Relaxed structures: Fm-3m CaO(100) on I-42d SiO2(100)

6 cells of CaO(100) on 2 of SiO2(100), with [001] along [010]; the film is strained by +1.9% and +1.5% in the plane and −0.6% along its normal. The learned potential PET-MAD placed the film on the substrate, for up to three pairs of terminations. DFT then relaxed up to 6 Å on each side of the interface, with the rest of the substrate held and the rest of the film rigid, and the same atoms of each slab alone.

The interface (48 Ca, 112 O and 32 Si atoms), relaxed in r2SCAN+rVV10:
192
Lattice="4.8856 0 0 0 14.5961 0 0 0 51.2" pbc="T T F"
O 4.088 0.757 6.785
O 4.088 8.055 6.785
O 1.067 2.741 7.46
O 1.067 10.04 7.46
Si 4.718 1.635 7.844
Si 4.718 8.933 7.844
Si 2.17 3.279 8.423
Si 2.17 10.577 8.423
O 3.626 2.753 8.573
O 3.626 10.051 8.573
O 0.542 1.015 9.221
O 1.863 4.591 9.243
O 0.542 8.313 9.221
O 1.863 11.889 9.243
O 3.744 6.358 9.9
O 3.744 13.656 9.9
Si 0.041 0.046 10.407
Si 0.041 7.345 10.407
Si 2.49 5.525 10.452
Si 2.49 12.823 10.452
O 1.292 6.47 10.943
O 1.292 13.768 10.943
O 4.358 0.913 11.648
O 2.968 4.554 11.641
O 4.358 8.211 11.648
O 2.968 11.852 11.641
O 1.221 2.737 12.347
O 1.221 10.035 12.347
Si 0 1.824 12.874
Si 2.443 3.649 12.874
Si 0 9.123 12.874
Si 2.443 10.947 12.874
O 3.664 2.737 13.401
O 3.664 10.035 13.401
O 0.527 0.912 14.095
O 1.916 4.561 14.095
O 0.527 8.21 14.095
O 1.916 11.859 14.095
O 3.664 6.386 14.789
O 3.664 13.684 14.789
Si 0 0 15.317
Si 2.443 5.474 15.317
Si 0 7.298 15.317
Si 2.443 12.772 15.317
O 1.221 6.386 15.844
O 1.221 13.684 15.844
O 4.359 0.912 16.538
O 2.97 4.561 16.538
O 4.359 8.21 16.538
O 2.97 11.859 16.538
O 1.221 2.737 17.232
O 1.221 10.035 17.232
Si 0 1.824 17.759
Si 2.443 3.649 17.759
Si 0 9.123 17.759
Si 2.443 10.947 17.759
O 3.664 2.737 18.287
O 3.664 10.035 18.287
O 0.527 0.912 18.981
O 1.916 4.561 18.981
O 0.527 8.21 18.981
O 1.916 11.859 18.981
O 3.664 6.386 19.675
O 3.664 13.684 19.675
Si 0 0 20.202
Si 2.443 5.474 20.202
Si 0 7.298 20.202
Si 2.443 12.772 20.202
O 1.208 6.365 20.748
O 1.23 13.695 20.713
O 4.453 0.904 21.448
O 2.981 4.435 21.35
O 4.404 8.314 21.39
O 2.847 11.79 21.392
O 1.784 2.258 22.177
O 0.596 10.501 22.338
Si 2.855 3.395 22.588
Si 0.394 1.585 22.661
Si 4.407 9.351 22.652
Si 2.015 11.21 22.664
O 4.263 2.77 23.102
O 3.173 6.541 23.073
O 2.978 9.974 23.072
O 1.643 12.527 23.512
O 0.758 0.477 23.771
O 2.314 4.169 23.922
O 4.773 8.481 24.008
Si 2.253 5.746 24.196
Si 4.276 6.978 24.227
O 0.713 6.089 24.351
Si 1.374 13.763 24.508
O 2.757 14.13 25.278
O 3.234 6.372 25.398
O 3.242 11.472 25.669
O 0.325 13.332 25.652
Si 3.656 12.93 26.018
O 3.569 13.218 27.646
Ca 3.499 10.457 27.718
Ca 3.508 1.113 27.794
Ca 1.069 3.42 27.849
Ca 3.513 5.82 27.805
O 1.084 0.983 27.908
O 3.513 3.397 27.886
O 1.064 5.804 27.88
Ca 1.076 8.208 27.866
O 3.53 8.196 27.919
Ca 1.133 13.071 27.892
O 1.041 10.658 27.959
O 3.518 0.912 30.155
Ca 1.075 0.966 30.182
O 1.072 3.383 30.19
Ca 3.515 3.406 30.203
Ca 1.072 5.81 30.196
O 3.514 5.804 30.205
O 1.077 8.227 30.197
Ca 3.518 8.226 30.211
Ca 1.069 10.647 30.195
O 3.508 10.718 30.188
O 1.084 13.116 30.17
Ca 3.534 13.094 30.232
O 1.075 0.944 32.566
Ca 3.518 0.944 32.566
Ca 1.075 3.377 32.566
O 3.518 3.377 32.566
O 1.075 5.809 32.566
Ca 3.518 5.809 32.566
Ca 1.075 8.242 32.566
O 3.518 8.242 32.566
O 1.075 10.675 32.566
Ca 3.518 10.675 32.566
Ca 1.075 13.107 32.566
O 3.518 13.107 32.566
Ca 1.075 0.944 34.949
O 3.518 0.944 34.949
O 1.075 3.377 34.949
Ca 3.518 3.377 34.949
Ca 1.075 5.809 34.949
O 3.518 5.809 34.949
O 1.075 8.242 34.949
Ca 3.518 8.242 34.949
Ca 1.075 10.675 34.949
O 3.518 10.675 34.949
O 1.075 13.107 34.949
Ca 3.518 13.107 34.949
O 1.075 0.944 37.332
Ca 3.518 0.944 37.332
Ca 1.075 3.377 37.332
O 3.518 3.377 37.332
O 1.075 5.809 37.332
Ca 3.518 5.809 37.332
Ca 1.075 8.242 37.332
O 3.518 8.242 37.332
O 1.075 10.675 37.332
Ca 3.518 10.675 37.332
Ca 1.075 13.107 37.332
O 3.518 13.107 37.332
Ca 1.075 0.944 39.715
O 3.518 0.944 39.715
O 1.075 3.377 39.715
Ca 3.518 3.377 39.715
Ca 1.075 5.809 39.715
O 3.518 5.809 39.715
O 1.075 8.242 39.715
Ca 3.518 8.242 39.715
Ca 1.075 10.675 39.715
O 3.518 10.675 39.715
O 1.075 13.107 39.715
Ca 3.518 13.107 39.715
O 1.073 0.943 42.081
Ca 3.52 0.944 42.089
Ca 1.077 3.377 42.089
O 3.516 3.375 42.081
O 1.073 5.808 42.081
Ca 3.52 5.809 42.089
Ca 1.077 8.242 42.089
O 3.516 8.241 42.081
O 1.073 10.674 42.081
Ca 3.52 10.675 42.089
Ca 1.077 13.107 42.089
O 3.516 13.106 42.081
Ca 1.076 0.942 44.429
O 3.517 0.94 44.404
O 1.074 3.373 44.404
Ca 3.519 3.375 44.429
Ca 1.076 5.807 44.429
O 3.517 5.806 44.404
O 1.074 8.238 44.404
Ca 3.519 8.24 44.429
Ca 1.076 10.673 44.429
O 3.517 10.671 44.404
O 1.074 13.104 44.404
Ca 3.519 13.105 44.429

The strained slab of Fm-3m CaO(100) alone (48 Ca and 48 O atoms), relaxed in r2SCAN+rVV10:
96
Lattice="4.8856 0 0 0 14.5961 0 0 0 30.24" pbc="T T F"
Ca 3.511 0.909 6.841
Ca 1.069 3.342 6.841
Ca 3.511 5.774 6.841
Ca 1.069 8.207 6.841
Ca 3.511 10.64 6.841
Ca 1.069 13.072 6.841
O 1.068 0.908 6.859
O 3.511 3.341 6.859
O 1.068 5.774 6.859
O 3.511 8.207 6.859
O 1.068 10.639 6.859
O 3.511 13.072 6.859
Ca 1.068 0.909 9.178
O 3.511 0.909 9.168
O 1.068 3.342 9.168
Ca 3.511 3.342 9.178
Ca 1.068 5.775 9.178
O 3.511 5.775 9.168
O 1.068 8.207 9.168
Ca 3.511 8.207 9.178
Ca 1.068 10.64 9.178
O 3.511 10.64 9.168
O 1.068 13.073 9.168
Ca 3.511 13.073 9.178
O 1.068 0.91 11.547
Ca 3.511 0.91 11.547
Ca 1.068 3.343 11.547
O 3.511 3.343 11.547
O 1.068 5.775 11.547
Ca 3.511 5.775 11.547
Ca 1.068 8.208 11.547
O 3.511 8.208 11.547
O 1.068 10.641 11.547
Ca 3.511 10.641 11.547
Ca 1.068 13.073 11.547
O 3.511 13.073 11.547
Ca 1.068 0.91 13.929
O 3.511 0.91 13.929
O 1.068 3.343 13.929
Ca 3.511 3.343 13.929
Ca 1.068 5.775 13.929
O 3.511 5.775 13.929
O 1.068 8.208 13.929
Ca 3.511 8.208 13.929
Ca 1.068 10.641 13.929
O 3.511 10.641 13.929
O 1.068 13.073 13.929
Ca 3.511 13.073 13.929
O 1.068 0.91 16.312
Ca 3.511 0.91 16.312
Ca 1.068 3.343 16.312
O 3.511 3.343 16.312
O 1.068 5.775 16.312
Ca 3.511 5.775 16.312
Ca 1.068 8.208 16.312
O 3.511 8.208 16.312
O 1.068 10.641 16.312
Ca 3.511 10.641 16.312
Ca 1.068 13.073 16.312
O 3.511 13.073 16.312
Ca 1.068 0.91 18.695
O 3.511 0.91 18.695
O 1.068 3.343 18.695
Ca 3.511 3.343 18.695
Ca 1.068 5.775 18.695
O 3.511 5.775 18.695
O 1.068 8.208 18.695
Ca 3.511 8.208 18.695
Ca 1.068 10.641 18.695
O 3.511 10.641 18.695
O 1.068 13.073 18.695
Ca 3.511 13.073 18.695
O 1.067 0.909 21.061
Ca 3.513 0.91 21.069
Ca 1.07 3.343 21.069
O 3.509 3.341 21.061
O 1.067 5.774 21.061
Ca 3.513 5.775 21.069
Ca 1.07 8.208 21.069
O 3.509 8.207 21.061
O 1.067 10.64 21.061
Ca 3.513 10.641 21.069
Ca 1.07 13.073 21.069
O 3.509 13.072 21.061
Ca 1.069 0.908 23.41
O 3.51 0.906 23.384
O 1.067 3.339 23.384
Ca 3.512 3.341 23.41
Ca 1.069 5.773 23.41
O 3.51 5.772 23.384
O 1.067 8.204 23.384
Ca 3.512 8.206 23.41
Ca 1.069 10.639 23.41
O 3.51 10.637 23.384
O 1.067 13.07 23.384
Ca 3.512 13.071 23.41
